Relaxed structures from a DFT study of the aqueous equilibrium [Ga(OH)2(H2O)4]⁺ ⇌ [Ga(OH)3(H2O)2] + H2O + H⁺

They can include metastable forms and fragments. Learned potentials proposed many of the starting structures.

A dissolved species (1 Ga, 10 H and 6 O atoms, charge +1, singlet), relaxed in B3LYP-D4 in a continuum of water:
17
pbc="F F F"
Ga 0.006 -0.106 -0.048
O -1.462 1.326 -0.616
O 1.468 -1.534 0.456
O 0.704 1.207 1.464
O -1.175 -0.917 1.136
O -0.704 -1.444 -1.517
O 1.225 0.649 -1.232
H 0.792 0.809 2.346
H 2.382 -1.259 0.273
H -1.522 -0.282 1.778
H -0.527 -1.177 -2.435
H -1.125 2.23 -0.737
H 0.792 0.929 -2.051
H -1.657 -1.627 -1.467
H 1.45 -1.818 1.385
H 1.564 1.614 1.264
H -2.21 1.399 0.001

A dissolved species (1 Ga, 8 H and 5 O atoms, charge +1, singlet), relaxed in B3LYP-D4 in a continuum of water:
14
pbc="F F F"
Ga -0.083 -0.15 0.418
O -0.48 -1.72 -0.918
O -1.847 0.152 0.781
O 0.4 1.528 1.535
O 0.625 0.853 -1.17
O 1.237 -1.062 1.29
H -0.092 2.343 1.337
H -2.425 -0.501 0.358
H 0.314 0.572 -2.049
H 1.316 -1.978 0.989
H -1.159 -1.546 -1.593
H 0.285 -2.091 -1.394
H 0.57 1.825 -1.145
H 1.34 1.775 1.56

A dissolved species (1 Ga, 6 H and 4 O atoms, charge +1, singlet), relaxed in B3LYP-D4 in a continuum of water:
11
pbc="F F F"
Ga -0.149 -0.334 0.563
O -1.013 -0.4 -1.208
O 0.639 -1.915 0.909
O 1.266 0.995 0.2
O -1.324 0.338 1.751
H -1.624 1.229 1.514
H 1.212 -2.212 0.185
H -1.622 0.329 -1.43
H 0.995 1.829 -0.228
H -0.434 -0.534 -1.982
H 2.056 0.676 -0.274

A dissolved species (1 Ga, 10 H and 6 O atoms, charge +1, singlet), relaxed in B3LYP-D4 in a continuum of water:
17
pbc="F F F"
Ga 0.007 0.087 0.116
O 1.26 1.004 1.517
O 1.45 0.096 -1.445
O -1.324 -0.81 -1.285
O -0.53 1.799 -0.372
O 0.67 -1.537 0.735
O -1.54 -0.01 1.552
H 1.53 1.912 1.297
H -1.205 1.76 -1.064
H 0.445 -2.255 0.126
H -1.811 -0.91 1.799
H 2.257 -0.41 -1.247
H -1.791 -1.595 -0.949
H -0.886 -1.099 -2.104
H 2.076 0.518 1.722
H 1.742 0.982 -1.718
H -2.353 0.468 1.319

A dissolved species (1 Ga, 10 H and 6 O atoms, charge +1, singlet), relaxed in B3LYP-D4 in a continuum of water:
17
pbc="F F F"
Ga -0.179 0.51 -0.117
O 0.498 -0.251 1.713
O -0.033 -1.552 -0.667
O -0.77 0.942 -1.833
O -0.195 2.164 0.75
O 1.858 0.598 -0.656
O -2.07 -0.089 0.573
H 1.146 -0.974 1.679
H -2.076 -0.67 1.353
H -0.871 0.154 -2.385
H 0.853 -1.84 -0.946
H -0.571 2.837 0.165
H 2.462 -0.023 -0.212
H -2.623 -0.529 -0.095
H 2.012 0.485 -1.61
H 0.882 0.436 2.286
H -0.322 -2.197 0.002

A dissolved species with 12 outer waters (1 Ga, 34 H and 18 O atoms, charge +1, singlet), relaxed in B3LYP-D4 in a continuum of water:
53
pbc="F F F"
Ga -0.497 0.645 -0.701
O -1.854 1.806 -1.785
O 0.854 -0.475 0.32
O -0.346 2.177 0.774
O -1.915 -0.153 0.316
O -0.72 -0.726 -2.177
O 0.967 1.46 -1.63
H -0.566 1.825 1.68
H 1.776 -0.132 0.43
H -1.943 0.184 1.226
H 0.05 -1.366 -2.275
H -1.951 2.719 -1.402
H 0.657 1.908 -2.431
H -1.548 -1.279 -2.182
H 0.582 -0.808 1.213
H 0.577 2.532 0.802
H -2.749 1.392 -1.736
O 0.501 -1.256 2.876
H 1.482 -1.225 3.032
H 0.213 -2.157 3.088
O 3.19 -1.047 2.949
H 3.581 -0.524 3.665
H 3.351 -0.526 2.129
O 3.439 0.403 0.594
H 3.207 1.359 0.567
H 3.571 0.154 -0.349
O 3.027 -0.193 -2.066
H 2.264 0.452 -1.997
H 3.553 0.091 -2.828
O -2.962 -2.249 -2.134
H -3.56 -1.51 -1.891
H -2.702 -2.64 -1.271
O -1.774 -2.798 0.338
H -1.808 -1.797 0.413
H -2.253 -3.14 1.107
O -4.019 0.191 -1.226
H -3.357 0.046 -0.487
H -4.844 0.48 -0.807
O -1.826 4.161 -0.478
H -2.657 4.416 -0.051
H -1.342 3.629 0.191
O -1.126 0.922 2.98
H -1.247 1.327 3.852
H -0.531 0.144 3.11
O 2.231 2.849 0.216
H 1.85 2.456 -0.624
H 2.542 3.739 -0.006
O 0.789 -3.734 -0.022
H -0.123 -3.394 0.158
H 1.33 -3.377 0.698
O 1.336 -2.379 -2.384
H 2.049 -1.712 -2.252
H 1.25 -2.869 -1.531

A dissolved species with 12 outer waters (1 Ga, 34 H and 18 O atoms, charge +1, singlet), relaxed in B3LYP-D4 in a continuum of water:
53
pbc="F F F"
Ga -0.059 -0.297 -0.582
O -1.595 1.09 -0.503
O 1.377 -1.783 -0.643
O 0.938 0.766 0.86
O -1.014 -1.397 0.669
O -0.979 -1.268 -2.174
O 0.908 0.74 -1.874
H 0.59 0.718 1.788
H 2.143 -1.492 -1.187
H -1.672 -0.868 1.149
H -1.203 -0.652 -2.917
H -1.357 2.026 -0.739
H 0.431 0.783 -2.722
H -1.773 -1.793 -1.914
H 1.786 -2.03 0.239
H 1.92 0.617 0.902
H -2.006 1.124 0.399
O -1.038 0.645 -4.034
H -1.531 1.499 -3.923
H -0.982 0.483 -4.988
O 3.584 0.261 0.828
H 3.696 0.133 -0.145
H 4.207 0.955 1.086
O -2.497 0.82 2.011
H -1.736 0.871 2.635
H -3.239 1.276 2.435
O 2.623 -2.273 1.663
H 1.848 -2.185 2.27
H 3.055 -1.395 1.64
O -0.121 0.582 3.344
H 0.293 0.999 4.114
H 0.019 -0.398 3.431
O -0.997 3.622 -1.212
H -0.001 3.628 -1.216
H -1.278 4.339 -0.624
O 1.653 3.218 -1.343
H 2.08 3.227 -0.473
H 1.422 2.255 -1.511
O -2.249 3.031 -3.593
H -3.194 2.948 -3.397
H -1.836 3.318 -2.744
O 0.241 -2.033 2.947
H -0.237 -1.91 2.078
H -0.194 -2.781 3.416
O -2.706 -2.857 -0.816
H -2.129 -2.395 -0.144
H -3.605 -2.546 -0.635
O -0.954 -4.107 4.358
H -1.837 -4.327 4.021
H -0.456 -4.936 4.289
O 3.334 -0.249 -1.841
H 3.856 -0.231 -2.656
H 2.47 0.228 -2.023

A dissolved species with 12 outer waters (1 Ga, 34 H and 18 O atoms, charge +1, singlet), relaxed in B3LYP-D4 in a continuum of water:
53
pbc="F F F"
Ga 0.034 0.069 -0.143
O -1.287 1.612 -0.477
O 1.418 -1.451 0.087
O 0.663 1.003 1.611
O -1.24 -0.914 0.891
O -0.608 -0.886 -1.812
O 1.376 1.065 -1.105
H 1.054 0.416 2.326
H 2.338 -1.211 -0.173
H -1.342 -0.5 1.761
H -0.074 -0.686 -2.633
H -0.934 2.522 -0.27
H 1.1 1.252 -2.014
H -1.567 -0.752 -2.058
H 1.459 -1.986 0.921
H 1.297 1.741 1.445
H -2.16 1.559 -0.01
O -3.772 -1.077 0.172
H -2.806 -1.102 0.451
H -4.201 -1.848 0.572
O 2.098 3.02 0.48
H 3.033 3.271 0.48
H 1.962 2.357 -0.26
O 1.564 -0.542 3.552
H 2.491 -0.38 3.783
H 1.54 -1.464 3.2
O -1.707 1.964 2.928
H -0.895 1.688 2.459
H -2.42 1.836 2.271
O 0.833 -0.273 -3.966
H 1.744 -0.661 -3.91
H 0.462 -0.605 -4.797
O -3.198 -0.642 -2.44
H -3.558 -0.824 -1.537
H -3.447 0.275 -2.632
O -0.386 4.082 0.112
H -0.777 4.337 0.962
H 0.56 3.892 0.312
O 3.376 -1.244 -3.68
H 3.569 -0.96 -2.753
H 3.402 -2.213 -3.656
O -3.644 1.531 0.881
H -3.932 0.607 0.686
H -4.35 2.113 0.564
O 3.591 -0.327 -1.114
H 4.342 0.128 -0.705
H 2.835 0.336 -1.152
O 1.351 -2.972 2.318
H 0.444 -3.332 2.117
H 1.948 -3.732 2.389
O -1.164 -3.499 1.562
H -1.201 -4.042 0.76
H -1.214 -2.553 1.242
